Relaxed surfaces of KCuSnTe2 (Pnma)

Miller indices refer to the conventional cell with roughly a = 18.0 Å, b = 4.4 Å, c = 8.0 Å. A slab's termination, or an adsorbate's site, needn't be the most stable one. Unless it was free, the lattice is the bulk crystal's, which may come from another functional.

A (100) slab (4 Cu, 4 K, 4 Sn and 8 Te atoms), relaxed in r2SCAN+rVV10:
20
Lattice="4.3614 0 0 0 7.8075 0 0 0 31.0284" pbc="T T F"
Te 3.271 5.371 7.751
K 1.09 2.793 7.955
Sn 1.09 7.089 8.736
Te 3.271 1.964 10.449
Cu 3.271 4.59 10.403
Cu 1.09 3.276 11.321
Te 1.09 5.892 11.343
Sn 3.271 0.654 13.02
K 3.271 5 13.859
Te 1.09 2.411 13.994
Te 3.271 6.314 17.035
K 1.09 1.097 17.17
Sn 1.09 4.557 18.009
Te 3.271 1.989 19.685
Cu 3.271 7.18 19.707
Cu 1.09 0.686 20.626
Te 1.09 5.868 20.58
Sn 3.271 3.185 22.293
K 3.271 6.697 23.073
Te 1.09 1.467 23.278

A (101) slab (8 Cu, 8 K, 8 Sn and 16 Te atoms), relaxed in r2SCAN+rVV10:
40
Lattice="4.3614 0 0 0 20.1235 0 0 0 30.3997" pbc="T T F"
Sn 1.09 6.971 7.847
Te 3.271 8.55 9.014
Sn 3.271 12.861 9.397
K 1.09 18.327 9.455
Te 3.271 15.77 9.708
Te 1.09 5.028 10
Cu 3.271 6.326 10.861
Cu 1.09 15.494 11.237
Te 1.09 12.63 11.364
K 1.09 9.196 11.502
K 3.271 2.951 11.599
Te 3.271 19.567 11.749
Cu 3.271 16.759 12.122
Cu 1.09 5.983 12.414
Te 3.271 7.285 13.313
Te 1.09 16.452 13.673
K 3.271 13.747 13.761
Sn 1.09 19.341 13.767
Te 1.09 3.732 14.125
Sn 1.09 9.833 15.006
Sn 3.271 5.313 15.394
Te 3.271 11.414 16.275
K 1.09 1.399 16.639
Sn 3.271 15.928 16.632
Te 3.271 18.818 16.726
Te 1.09 7.861 17.087
Cu 3.271 9.162 17.986
Cu 1.09 18.51 18.278
Te 1.09 15.702 18.65
K 1.09 12.195 18.801
K 3.271 5.949 18.898
Te 3.271 2.516 19.036
Cu 3.271 19.775 19.163
Cu 1.09 8.82 19.539
Te 3.271 10.117 20.4
Te 1.09 19.499 20.692
K 3.271 16.942 20.945
Sn 1.09 2.285 21.003
Te 1.09 6.596 21.386
Sn 3.271 8.175 22.552

A (201) slab (8 Cu, 8 K, 8 Sn and 16 Te atoms), relaxed in r2SCAN+rVV10 with the first 24 atoms held:
40
Lattice="4.3614 0 0 0 24.2451 0 0 0 31.1384" pbc="T T F"
Cu 1.09 15.189 12.404
K 3.271 12.089 12.727
Te 3.271 4.568 12.819
Te 3.271 16.705 12.836
Sn 3.271 1.762 13.49
Te 3.271 8.815 13.776
Sn 1.09 19.634 13.753
Cu 1.09 4.734 14.386
Te 3.271 21.514 14.46
Te 1.09 13.685 14.779
Cu 3.271 6.219 14.853
Te 1.09 2.138 15.463
Sn 3.271 15.565 15.486
Sn 1.09 9.192 15.749
Te 1.09 6.386 16.42
Te 1.09 18.494 16.403
K 1.09 23.11 16.512
Cu 3.271 20.009 16.835
K 3.271 3.888 17.386
K 1.09 12.094 17.826
Cu 1.09 20.217 18.377
K 3.271 17.117 18.7
Te 3.271 9.596 18.791
Te 3.271 21.733 18.809
Sn 1.09 14.611 7.848
Te 3.271 16.478 8.462
Te 1.09 13.44 10.488
K 1.09 18.018 10.559
Cu 3.271 14.986 10.844
K 1.09 6.996 11.911
Sn 3.271 6.825 19.548
Te 3.271 13.863 19.81
Cu 1.09 9.707 20.395
Cu 3.271 11.23 20.829
Te 1.09 18.655 20.787
Sn 3.271 20.51 21.435
Te 1.09 7.144 21.502
Sn 1.09 14.254 21.754
Te 1.09 11.399 22.378
K 3.271 9.002 23.316
